Relaxed structures: P42/mnm MoO2(101) on P63/mmc Ru(0001)

1 cell of MoO2(101) on 4 of Ru(0001), with [010] along [1-100]; the film is strained by −3.7% and −4.8% in the plane and +4.5% along its normal. The learned potential PET-MAD placed the film on the substrate, for up to three pairs of terminations. DFT then relaxed up to 6 Å on each side of the interface, with the rest of the substrate held and the rest of the film rigid, and the same atoms of each slab alone.

The interface (10 Mo, 20 O and 24 Ru atoms), relaxed in r2SCAN+rVV10:
54
Lattice="0 4.6751 0 -5.3983 0 0 0 0 38.4" pbc="T T F"
Ru -5.397 1.557 7.351
Ru -2.698 1.557 7.351
Ru -4.048 3.895 7.351
Ru -1.349 3.895 7.351
Ru -4.049 0.779 9.403
Ru -1.349 0.779 9.403
Ru -2.699 3.117 9.403
Ru 0 3.117 9.403
Ru -2.7 1.557 11.554
Ru -0.001 1.557 11.554
Ru -4.049 3.895 11.554
Ru -1.35 3.895 11.554
Ru -4.054 0.789 13.687
Ru -1.35 0.795 13.702
Ru -5.381 3.125 13.686
Ru -2.69 3.13 13.699
Ru -0.015 1.547 15.806
Ru -2.717 1.551 15.824
Ru -4.025 3.927 15.822
Ru -1.322 3.901 15.805
Ru -4.037 0.781 17.946
Ru -5.353 3.134 17.874
Ru -2.589 3.127 17.875
Ru -1.403 0.77 17.953
O -2.261 2.858 19.864
O -4.967 3.322 19.876
Mo -0.646 1.766 20.165
Mo -3.352 4.399 20.158
O -1.781 0.466 21.16
O -4.468 1.032 21.155
O -0.731 2.77 22.216
O -3.427 3.394 22.221
Mo -4.455 1.979 22.966
Mo -1.757 4.187 22.967
O -0.254 0.591 23.628
O -2.954 0.899 23.631
O -4.9 2.946 24.632
O -2.201 3.217 24.632
Mo -3.395 1.914 25.281
Mo -0.698 4.251 25.277
O -4.523 0.522 26.143
O -1.824 0.966 26.152
O -3.348 2.9 27.015
O -0.648 3.265 27.012
Mo -1.789 1.994 27.931
Mo -4.49 4.168 27.93
O -3.099 0.734 28.579
O -0.4 0.753 28.578
O -4.732 3.053 29.626
O -2.032 3.115 29.628
Mo -0.712 1.752 30.178
Mo -3.41 4.409 30.178
O -4.705 0.683 31.075
O -2.006 0.812 31.077

The strained slab of P42/mnm MoO2(101) alone (10 Mo and 20 O atoms), relaxed in r2SCAN+rVV10:
30
Lattice="0 4.6751 0 -5.3983 0 0 0 0 25.6" pbc="T T F"
O -2.183 3.008 7.163
O -4.883 3.182 7.161
Mo -0.785 1.931 7.721
Mo -3.485 4.258 7.721
O -1.739 0.52 8.604
O -4.438 0.995 8.605
O -0.649 2.831 9.513
O -3.35 3.359 9.513
Mo -4.429 1.959 10.373
Mo -1.731 4.229 10.372
O -0.248 0.637 11.033
O -2.947 0.877 11.034
O -4.856 2.989 12.007
O -2.157 3.199 12.005
Mo -3.375 1.926 12.676
Mo -0.678 4.263 12.672
O -4.503 0.534 13.539
O -1.804 0.978 13.547
O -3.328 2.912 14.411
O -0.628 3.277 14.407
Mo -1.768 2.006 15.326
Mo -4.47 4.18 15.325
O -3.079 0.746 15.974
O -0.38 0.765 15.973
O -4.711 3.064 17.022
O -2.011 3.126 17.024
Mo -0.692 1.764 17.573
Mo -3.39 4.421 17.574
O -4.684 0.695 18.47
O -1.986 0.824 18.473
